Relaxed structures: P63/mmc La(0001) on Pm-3m ZrRh3(111)

7 cells of La(0001) on 3 of ZrRh3(111), with [1-540] along [1-21]; the film is strained by −3.2% and −3.2% in the plane and +4.7% along its normal. The learned potential PET-MAD placed the film on the substrate, for up to three pairs of terminations. DFT then relaxed up to 6 Å on each side of the interface, with the rest of the substrate held and the rest of the film rigid, and the same atoms of each slab alone.

The interface (La28Rh54Zr18), relaxed in r2SCAN+rVV10:
100
Lattice="0 9.6067 0 -8.3197 -4.8034 0 0 0 35.84" pbc="T T F"
Rh -8.317 -3.19 6.592
Zr -5.544 -3.201 6.614
Rh -6.941 -0.802 6.589
Rh -4.149 -0.804 6.589
Rh -1.394 -0.802 6.589
Zr -8.317 1.602 6.614
Rh -5.544 1.613 6.592
Zr -2.771 1.602 6.614
Rh -6.923 3.999 6.589
Rh -4.167 4.001 6.589
Rh -1.376 3.999 6.589
Rh -2.771 6.417 6.592
Rh -6.929 -3.998 8.79
Rh -5.547 -1.606 8.791
Zr -2.777 -1.598 8.794
Rh -6.938 0.804 8.792
Rh -4.156 0.806 8.79
Rh -1.392 0.804 8.792
Zr -5.55 3.205 8.794
Rh -2.774 3.197 8.791
Zr -0.004 3.205 8.794
Rh -4.165 5.608 8.792
Rh -1.383 5.609 8.79
Rh 0 8 8.791
Rh -6.933 -2.402 11.052
Rh -4.16 -2.402 11.052
Zr -5.546 0 11.052
Rh -2.773 0 11.052
Zr 0 0 11.052
Rh -6.933 2.402 11.052
Rh -4.16 2.402 11.052
Rh -1.387 2.402 11.052
Rh -5.546 4.803 11.052
Zr -2.773 4.803 11.052
Rh 0 4.803 11.052
Rh -1.387 7.205 11.052
Zr -5.548 -3.202 13.277
Rh -6.929 -0.794 13.292
Rh -4.149 -0.806 13.327
Rh -1.399 -0.806 13.323
Rh -5.543 1.61 13.323
Zr -2.785 1.598 13.276
Rh -0.006 1.592 13.293
Rh -6.923 3.993 13.322
Rh -4.171 4.006 13.318
Rh -1.398 4.008 13.294
Rh -2.779 6.422 13.324
Zr -0.003 6.408 13.279
Rh -5.539 -1.609 15.547
Rh -6.939 0.82 15.547
Rh -2.79 3.199 15.548
Zr -0.006 3.215 15.489
Rh -6.928 5.592 15.543
Rh -4.133 0.81 15.593
Rh -1.415 0.798 15.557
Rh -8.317 3.175 15.575
Zr -5.551 3.201 15.649
Rh -4.182 5.625 15.574
Rh -1.384 5.627 15.57
Zr -2.765 -1.592 15.669
Zr -5.556 0.032 17.637
Zr -2.798 4.822 17.643
Zr -0.014 9.571 17.649
Rh -6.964 -2.388 17.767
Rh -1.378 2.391 17.773
Rh -0.018 4.757 17.833
Rh -6.987 2.385 17.945
Rh -4.093 2.377 17.939
Rh -5.561 4.89 17.918
Rh -4.21 -2.366 17.978
Rh -1.389 7.18 18.021
Rh -2.742 -0.004 18.2
La -5.396 3.416 20.098
La -6.463 -2.646 20.179
La -8.048 0.775 20.176
La -1.734 2.582 20.224
La -3.1 6.59 20.443
La -3.935 0.184 20.531
La -0.636 8.736 20.78
La -8.318 -2.378 23.449
La -3.541 3.208 23.407
La -5.964 0.36 23.474
La -7.053 3.791 23.478
La -1.239 5.792 23.45
La -4.783 6.55 23.539
La -2.413 -0.258 23.62
La -6.768 -3.8 26.507
La -4.39 -1.056 26.507
La -7.956 -0.369 26.507
La -2.013 1.689 26.507
La -5.579 2.375 26.507
La -3.202 5.12 26.507
La -0.825 7.865 26.507
La -6.38 -1.746 29.447
La -0.437 0.313 29.447
La -4.003 0.999 29.447
La -7.569 1.685 29.447
La -1.626 3.744 29.447
La -5.191 4.43 29.447
La -2.814 7.175 29.447

The strained slab of P63/mmc La(0001) alone (La28), relaxed in r2SCAN+rVV10:
28
Lattice="0 9.6067 0 -8.3197 -4.8034 0 0 0 23.04" pbc="T T F"
La -0.921 3.122 7.333
La -5.657 -2.338 7.442
La -3.31 0.369 7.425
La -6.853 1.041 7.386
La -4.486 3.812 7.353
La -8.04 4.488 7.368
La -2.073 6.579 7.431
La -6.502 3.327 10.232
La -7.66 -2.79 10.31
La -1.733 -0.737 10.322
La -5.274 -0.042 10.326
La -2.89 2.668 10.269
La -0.498 5.421 10.31
La -4.1 6.093 10.273
La -3.74 -1.519 13.325
La -7.306 -0.833 13.325
La -1.363 1.226 13.325
La -4.929 1.912 13.325
La -2.552 4.656 13.325
La -6.117 5.343 13.325
La -0.175 7.401 13.325
La -5.73 -2.21 16.264
La -3.353 0.535 16.264
La -6.918 1.221 16.264
La -0.976 3.28 16.264
La -4.541 3.966 16.264
La -8.107 4.652 16.264
La -2.164 6.711 16.264
